Relaxed structures from a DFT study of gaseous SbH2(NH2); name: amidodihydridoantimony

They can include metastable forms and fragments. An ion may have rearranged or come apart. Learned potentials proposed many of the starting structures.

The neutral form of SbH2(NH2) (4 H, 1 N and 1 Sb atoms, singlet), relaxed in ωB97X-D3(BJ):
6
pbc="F F F"
Sb 0.756 -0.588 0.67
H -0.2 -1.882 0.077
H -0.371 -0.29 1.911
N 0.061 0.905 -0.513
H -0.895 0.796 -0.824
H 0.649 1.059 -1.321

The cation of SbH2(NH2) (4 H, 1 N and 1 Sb atoms, charge +1, doublet), relaxed in ωB97X-D3(BJ):
6
pbc="F F F"
Sb 0.39 -0.612 0.791
H 0.209 -2.035 -0.088
H -0.996 -0.449 1.731
N 0.042 0.727 -0.605
H -0.199 1.679 -0.347
H 0.554 0.69 -1.482

The neutral form of SbH(NH2) (3 H, 1 N and 1 Sb atoms, doublet), relaxed in ωB97X-D3(BJ):
5
pbc="F F F"
Sb 1.055 0.733 -0.622
H 1.701 -0.846 -0.615
N -0.556 0.155 0.442
H -0.842 -0.81 0.38
H -1.358 0.767 0.415

The cation of SbH(NH2) (3 H, 1 N and 1 Sb atoms, charge +1, singlet), relaxed in ωB97X-D3(BJ):
5
pbc="F F F"
Sb 1.11 0.676 -0.524
H 1.637 -0.939 -0.565
N -0.585 0.178 0.219
H -0.86 -0.773 0.433
H -1.303 0.858 0.437

The anion of SbH(NH2) (3 H, 1 N and 1 Sb atoms, charge -1, singlet), relaxed in ωB97X-D3(BJ):
5
pbc="F F F"
Sb 1.449 0.156 0.203
H 1.293 -0.955 -1.129
N -0.622 0.442 0.522
H -1.066 -0.446 0.723
H -1.054 0.803 -0.32
